Relaxed structures from a DFT study of an N vacancy near the interface of SiO2 on GaN(1-100)

They can include metastable forms and reference structures, such as a clean host or a free molecule. Learned potentials proposed many of the starting structures, and made any amorphous part.

A periodic cell (Ga80H4N79O70Si35, charge -1), relaxed in HSE06:
268
Lattice="12.7344 0 0 0 10.3688 0 -0.7418 0.9081 25.2844" pbc="T T T"
N 10.873 4.668 0.422
Ga 10.861 2.691 0.583
Ga 1.364 8.012 0.627
N 10.792 9.841 0.619
N 1.432 10.007 0.632
N 7.693 4.59 0.713
N 1.396 4.707 0.705
N 4.554 4.821 0.663
Ga 10.911 7.887 0.664
Ga 7.708 7.998 0.712
Ga 1.383 2.758 0.781
Ga 4.516 8.051 0.831
Ga 4.518 2.868 0.932
N 4.569 10.009 0.879
N 7.652 9.968 0.912
Ga 7.691 2.675 0.954
Ga 12.457 0.182 1.477
N 12.444 2.128 1.533
Ga 12.478 5.328 1.517
Ga 9.325 5.332 1.555
Ga 2.954 5.478 1.627
N 9.314 7.279 1.631
N 12.523 7.285 1.582
Ga 9.312 0.176 1.725
N 9.364 2.121 1.719
Ga 6.152 5.413 1.674
N 2.892 7.423 1.691
N 6.133 7.357 1.7
Ga 2.93 0.297 1.765
Ga 6.112 0.257 1.864
N 2.911 2.248 1.88
N 6.089 2.194 1.866
N 12.394 9.831 3.303
N 12.548 4.632 3.391
N 9.352 4.744 3.42
Ga 12.491 7.925 3.412
Ga 12.574 2.536 3.456
Ga 9.365 2.793 3.512
N 6.161 4.799 3.513
N 3.001 4.866 3.451
Ga 9.341 7.929 3.473
Ga 2.902 8.04 3.526
Ga 6.144 7.994 3.538
N 9.302 9.886 3.522
Ga 6.158 2.846 3.635
N 6.12 9.936 3.629
N 2.895 10.003 3.554
Ga 2.906 2.912 3.794
Ga 1.167 0.354 4.26
Ga 10.976 5.333 4.347
Ga 10.919 0.172 4.365
N 10.908 2.127 4.415
Ga 1.364 5.406 4.36
Ga 7.781 5.407 4.397
Ga 4.558 5.463 4.419
N 7.749 7.349 4.431
N 10.934 7.29 4.397
N 1.325 7.361 4.411
N 4.525 7.408 4.439
Ga 7.747 0.216 4.458
Ga 4.506 0.25 4.475
N 4.602 2.188 4.509
N 7.782 2.173 4.459
Ga 1.589 2.909 6.055
Ga 10.997 2.81 6.217
N 7.782 4.778 6.242
N 10.957 4.767 6.216
N 1.386 4.868 6.238
Ga 1.37 8.045 6.222
Ga 10.964 7.991 6.222
N 10.96 9.946 6.218
N 1.374 10.011 6.152
Ga 4.603 2.842 6.306
Ga 7.807 2.822 6.274
N 4.582 4.807 6.26
Ga 4.555 8.034 6.275
Ga 7.767 8.005 6.26
N 4.559 9.974 6.293
N 7.769 9.956 6.285
Ga -0.173 0.269 7.105
Ga 2.945 0.258 7.141
N -0.093 2.225 7.055
Ga -0.198 5.441 7.147
Ga 9.38 5.414 7.147
Ga 9.383 10.601 7.147
N 3.029 2.196 7.206
N 6.217 2.2 7.193
N 9.403 2.187 7.185
Ga 6.187 5.431 7.156
Ga 2.974 5.468 7.15
N -0.192 7.398 7.2
N 2.957 7.419 7.204
N 6.159 7.381 7.176
N 9.374 7.367 7.159
Ga 6.163 10.615 7.165
Ga -0.162 2.847 8.903
Ga 6.199 2.849 9.005
Ga 9.378 2.839 9.008
Ga 2.995 2.854 8.983
N -0.199 4.804 8.991
N 2.981 4.816 8.987
N 6.194 4.804 9.004
N 9.374 4.791 9
Ga -0.166 8.041 9.035
Ga 6.159 8.026 9.005
Ga 9.388 8.021 8.978
N -0.182 9.991 8.962
N 2.969 9.985 8.986
N 6.163 9.974 8.992
N 9.372 9.977 8.987
Ga 2.968 8.046 9.051
N 1.393 2.196 9.856
N 4.603 2.2 9.887
N 10.987 2.215 9.902
Ga 7.793 5.415 9.932
Ga 10.955 5.421 9.938
Ga 1.388 5.471 9.899
Ga 4.581 5.455 9.878
N 7.783 7.369 9.862
N 10.974 7.378 9.944
Ga 1.395 10.601 9.917
Ga 4.564 10.609 9.897
Ga 7.76 10.634 9.866
Ga 10.974 10.624 9.881
N 7.779 2.221 9.959
N 4.564 7.406 9.982
N 1.411 7.417 10.075
Ga 1.393 2.889 11.623
Ga 7.791 8.048 11.638
Ga 4.578 2.862 11.67
Ga 10.975 2.86 11.738
N 4.583 4.82 11.685
N 1.379 4.852 11.715
N 1.401 9.949 11.748
N 4.549 9.974 11.724
N 7.74 9.992 11.669
N 10.971 9.968 11.705
Ga 7.742 2.846 11.81
N 7.808 4.789 11.8
N 10.926 4.809 11.796
Ga 4.592 8.04 11.837
Ga 10.976 8.02 11.756
Ga 1.423 8.029 11.995
N 2.966 2.246 12.513
N -0.144 2.162 12.603
N 9.374 2.159 12.619
Ga 3.001 5.426 12.647
Ga 6.168 5.39 12.65
N 6.268 7.348 12.607
N 9.341 7.435 12.641
Ga 9.349 10.595 12.57
N 6.117 2.155 12.727
Ga -0.196 5.383 12.739
Ga -0.185 10.56 12.675
Ga 2.975 10.632 12.703
Ga 6.152 10.561 12.654
Ga 9.364 5.452 12.801
N -0.227 7.338 12.901
N 3.119 7.384 13.1
H 9.423 2.432 13.6
O 2.896 4.463 14.149
Si 0.053 2.777 14.229
Si 2.906 2.878 14.15
O -0.176 4.355 14.243
O 6.005 4.422 14.182
Si 6.39 7.985 14.246
Si 9.235 8.198 14.24
O 6.113 9.554 14.181
O 9.187 9.791 14.171
H 2.894 10.302 14.187
Si 5.769 2.853 14.323
O -0.217 9.631 14.254
Si 12.162 8.094 14.499
O 9.467 5.052 14.586
O 1.521 2.319 14.775
O 4.283 2.371 14.81
O 5.228 7.102 14.943
Si 3.649 7.498 14.87
O 7.848 7.626 14.881
O 10.619 7.771 14.93
O 11.67 1.942 15.044
O 6.665 2.171 15.445
O 3.695 8.928 15.677
O 2.864 6.465 15.83
O 0.168 7.41 15.754
Si 9.365 4.723 16.152
O 7.905 4.155 16.512
Si 11.373 2.305 16.582
O 10.385 3.547 16.582
Si 7.267 2.728 16.827
O 8.24 1.504 17.146
O 9.625 5.877 17.249
O 0.029 2.724 17.271
Si 3.896 9.171 17.281
O 10.771 1.04 17.381
Si 0.097 7.599 17.371
Si 2.79 6.427 17.458
O 0.394 9.172 17.595
O 2.789 10.296 17.646
O 1.249 6.598 17.915
O 3.634 7.715 17.956
O 5.278 9.642 18.003
O 6.296 2.986 18.074
O 3.415 5.107 18.14
Si 9.366 1.093 18.181
O 11.486 7.29 18.189
Si 1.444 9.991 18.491
Si 10.117 6.551 18.623
Si 0.438 2.51 18.815
O 9.029 10.039 18.78
O 0.825 0.973 19.072
O 1.652 3.471 19.111
O 8.931 7.529 19.109
O 9.433 2.248 19.31
Si 3.101 4.056 19.34
O 4.157 2.851 19.4
Si 5.739 2.586 19.525
Si 5.623 9.87 19.598
O 1.854 9.006 19.677
O 6.036 1.041 19.828
O 11.963 2.943 19.769
Si 8.551 8.917 19.817
O 10.422 5.629 19.941
O 6.938 9.006 20.029
Si 10.601 2.401 20.423
O 4.31 9.594 20.523
O 6.397 3.429 20.743
O 3.1 4.731 20.795
O 10.89 0.917 20.947
Si 2.917 8.807 20.858
O 3.334 7.275 20.965
O 8.155 5.339 21.157
O 5.466 5.817 21.238
O 9.426 9.101 21.178
Si 9.755 5.09 21.328
O 10.085 3.509 21.466
Si 6.687 4.794 21.555
Si 3.872 5.905 21.555
O 12.054 9.008 21.778
Si 10.702 9.916 21.782
O 2.042 9.203 22.141
O 10.332 5.752 22.716
Si 0.567 9.317 22.808
O 3.467 5.782 23.124
O 6.701 4.666 23.171
O 0.275 10.894 23.152
O 10.464 10.415 23.284
O 8.137 11.02 23.818
O 2.595 0.869 23.878
O 5.356 11.084 23.922
O 8.255 6.578 23.959
Si 9.861 6.439 24.123
O 5.609 6.785 24.143
O 0.544 8.442 24.154
Si 9.673 1.001 24.279
Si 1.071 1.277 24.315
O 10.006 2.565 24.348
Si 6.884 5.832 24.273
O 0.812 2.844 24.444
Si 4.02 6.595 24.403
O 10.416 7.901 24.368
O 3.468 8.077 24.548
H 7.006 8.707 24.481
Si 6.802 1.157 24.562
Si 3.97 1.305 24.566
O 6.888 2.728 24.671
O 3.974 2.896 24.654
H 0.672 5.927 25.018

A periodic cell (Ga80H4N79O70Si35, charge -2, net moment 1 μB), relaxed in HSE06:
268
Lattice="12.7344 0 0 0 10.3688 0 -0.7418 0.9081 25.2844" pbc="T T T"
N 10.869 4.673 0.409
Ga 10.859 2.695 0.575
Ga 1.363 8.016 0.628
N 10.79 9.847 0.609
N 1.434 10.011 0.62
N 7.692 4.595 0.705
N 1.395 4.711 0.697
N 4.554 4.826 0.657
Ga 10.909 7.892 0.661
Ga 7.707 8.002 0.707
Ga 1.383 2.761 0.772
Ga 4.514 8.056 0.831
Ga 4.518 2.871 0.927
N 4.57 10.014 0.868
N 7.651 9.973 0.903
Ga 7.691 2.679 0.95
Ga 12.458 0.187 1.474
N 12.442 2.131 1.513
Ga 12.477 5.333 1.515
Ga 9.324 5.336 1.554
Ga 2.95 5.479 1.629
N 9.312 7.284 1.62
N 12.521 7.291 1.573
Ga 9.311 0.181 1.722
N 9.364 2.125 1.71
Ga 6.151 5.417 1.676
N 2.891 7.426 1.686
N 6.131 7.361 1.693
Ga 2.931 0.302 1.761
Ga 6.112 0.261 1.861
N 6.09 2.198 1.858
N 2.914 2.251 1.865
N 12.395 9.834 3.292
Ga 12.584 2.542 3.446
N 12.544 4.64 3.38
N 9.349 4.744 3.412
N 2.997 4.862 3.446
Ga 12.489 7.928 3.41
Ga 9.367 2.794 3.51
N 6.159 4.799 3.507
Ga 9.339 7.932 3.469
Ga 2.9 8.042 3.526
Ga 6.142 7.995 3.536
N 9.302 9.889 3.514
N 2.895 10.005 3.545
Ga 6.157 2.847 3.633
N 6.119 9.938 3.621
Ga 2.892 2.905 3.796
Ga 1.168 0.361 4.261
Ga 10.973 5.334 4.344
Ga 10.922 0.174 4.362
N 10.914 2.129 4.404
Ga 1.361 5.407 4.36
Ga 7.779 5.407 4.397
Ga 4.554 5.461 4.419
N 7.748 7.349 4.421
N 10.93 7.292 4.385
N 1.324 7.362 4.404
N 4.524 7.407 4.431
Ga 7.746 0.216 4.457
Ga 4.504 0.252 4.475
N 4.6 2.188 4.501
N 7.781 2.173 4.451
Ga 1.59 2.898 6.063
N 1.374 10.011 6.145
Ga 10.998 2.807 6.213
N 7.781 4.776 6.236
N 10.955 4.763 6.207
N 1.385 4.861 6.231
Ga 1.368 8.043 6.223
Ga 10.96 7.988 6.218
N 10.959 9.944 6.21
Ga 4.603 2.839 6.304
Ga 7.807 2.821 6.273
N 4.581 4.803 6.253
Ga 4.554 8.031 6.274
Ga 7.766 8.003 6.258
N 4.559 9.972 6.287
N 7.768 9.955 6.279
Ga -0.174 0.265 7.104
N -0.093 2.221 7.051
Ga -0.199 5.436 7.145
Ga 9.379 5.41 7.146
Ga 2.945 10.622 7.143
Ga 9.383 10.598 7.146
N 3.034 2.192 7.208
N 6.217 2.197 7.189
N 9.403 2.184 7.179
Ga 6.185 5.428 7.156
Ga 2.973 5.462 7.151
N -0.197 7.392 7.189
N 2.958 7.414 7.197
N 6.16 7.378 7.17
N 9.371 7.363 7.154
Ga 6.163 10.611 7.165
Ga -0.163 2.841 8.903
Ga 2.997 2.848 8.986
Ga 6.199 2.845 9.005
Ga 9.378 2.835 9.007
N -0.2 4.797 8.988
N 2.981 4.809 8.986
N 6.193 4.799 9.003
N 9.373 4.786 8.998
Ga -0.167 8.034 9.028
Ga 6.158 8.02 9.004
Ga 9.386 8.016 8.978
N -0.184 9.986 8.957
N 2.97 9.979 8.985
N 6.163 9.97 8.991
N 9.37 9.971 8.985
Ga 2.967 8.038 9.051
N 1.393 2.187 9.855
N 4.604 2.192 9.89
N 10.985 2.21 9.902
Ga 7.791 5.411 9.932
Ga 10.955 5.417 9.935
Ga 1.387 5.467 9.898
Ga 4.579 5.452 9.88
N 7.782 7.364 9.865
N 10.971 7.373 9.941
Ga 1.394 10.592 9.915
Ga 4.564 10.602 9.9
Ga 7.759 10.629 9.867
Ga 10.973 10.619 9.879
N 7.779 2.216 9.959
N 4.566 7.402 9.984
N 1.408 7.411 10.068
Ga 1.39 2.883 11.62
Ga 7.789 8.042 11.642
Ga 4.578 2.859 11.67
Ga 10.973 2.857 11.735
N 1.377 4.845 11.716
N 4.584 4.815 11.69
N 4.551 9.972 11.73
N 7.739 9.987 11.673
N 10.97 9.964 11.706
Ga 7.741 2.844 11.809
N 7.807 4.787 11.805
N 10.925 4.806 11.799
Ga 4.586 8.034 11.845
Ga 10.976 8.015 11.753
N 1.401 9.945 11.75
Ga 1.43 8.02 11.991
N 2.964 2.243 12.517
N -0.147 2.156 12.609
N 9.373 2.157 12.622
Ga 2.999 5.433 12.647
N 6.27 7.346 12.623
Ga 9.349 10.593 12.569
N 6.116 2.152 12.737
Ga -0.195 5.38 12.736
Ga 6.167 5.388 12.652
N 9.342 7.434 12.65
Ga -0.185 10.553 12.673
Ga 2.975 10.627 12.703
Ga 6.152 10.557 12.658
Ga 9.365 5.45 12.799
N -0.23 7.335 12.908
N 3.138 7.382 13.138
H 9.421 2.431 13.602
Si 2.902 2.88 14.149
Si 0.052 2.776 14.227
O -0.181 4.353 14.249
O 6.006 4.422 14.192
O 2.89 4.464 14.151
Si 9.242 8.2 14.244
O 6.12 9.555 14.193
O 9.197 9.793 14.177
H 2.899 10.308 14.191
Si 5.763 2.854 14.325
Si 6.399 7.986 14.258
O -0.22 9.631 14.263
Si 12.163 8.092 14.498
O 9.467 5.045 14.592
O 1.518 2.321 14.782
O 4.278 2.377 14.819
Si 3.667 7.491 14.888
O 7.858 7.632 14.897
O 10.622 7.773 14.945
O 5.25 7.11 14.985
O 11.669 1.948 15.054
O 6.655 2.172 15.456
O 3.696 8.925 15.698
O 0.173 7.411 15.759
O 2.887 6.459 15.859
Si 9.366 4.726 16.155
O 7.908 4.156 16.526
Si 11.38 2.318 16.588
O 10.39 3.558 16.606
Si 7.27 2.726 16.827
O 8.255 1.508 17.135
O 9.621 5.886 17.25
O 0.04 2.738 17.274
Si 3.9 9.173 17.294
O 10.787 1.055 17.401
Si 0.101 7.602 17.371
Si 2.796 6.433 17.479
O 0.397 9.176 17.599
O 2.797 10.302 17.664
O 1.252 6.606 17.929
O 3.634 7.724 17.985
O 5.283 9.645 18.017
O 6.311 2.971 18.087
Si 9.371 1.098 18.18
O 3.416 5.115 18.172
O 11.491 7.293 18.193
Si 1.444 9.997 18.495
Si 10.12 6.555 18.621
Si 0.437 2.517 18.818
O 9.025 10.043 18.775
O 0.822 0.98 19.073
O 1.647 3.477 19.138
O 8.937 7.534 19.113
O 9.42 2.246 19.319
O 4.153 2.835 19.386
Si 3.103 4.048 19.354
Si 5.734 2.579 19.531
Si 5.624 9.864 19.611
O 1.845 9.018 19.688
O 11.953 2.95 19.762
Si 8.556 8.922 19.817
O 6.028 1.037 19.852
O 10.42 5.628 19.938
O 6.944 9.006 20.038
Si 10.596 2.404 20.422
O 4.314 9.569 20.535
O 6.376 3.435 20.747
O 3.124 4.699 20.82
O 10.898 0.92 20.941
O 3.305 7.252 20.945
Si 2.912 8.793 20.859
O 8.151 5.335 21.147
O 5.467 5.833 21.238
O 9.432 9.109 21.175
Si 9.751 5.093 21.326
O 10.083 3.511 21.466
Si 6.68 4.8 21.555
Si 3.871 5.902 21.558
O 12.058 9.01 21.774
Si 10.709 9.922 21.781
O 2.047 9.187 22.148
O 10.329 5.76 22.708
Si 0.569 9.315 22.809
O 3.463 5.792 23.125
O 0.283 10.894 23.142
O 6.695 4.671 23.167
O 10.468 10.425 23.279
O 8.136 11.024 23.806
O 2.599 0.878 23.865
O 8.251 6.581 23.942
O 5.358 11.092 23.91
Si 9.856 6.445 24.119
O 5.607 6.79 24.131
O 0.538 8.441 24.153
Si 9.67 1.007 24.274
Si 1.075 1.281 24.308
O 9.999 2.572 24.335
Si 6.881 5.837 24.271
O 0.813 2.848 24.429
Si 4.02 6.602 24.405
O 10.406 7.91 24.356
O 3.47 8.086 24.541
H 7 8.713 24.474
Si 6.803 1.161 24.556
Si 3.973 1.311 24.56
O 3.978 2.902 24.644
O 6.892 2.733 24.663
H 0.673 5.934 25.012
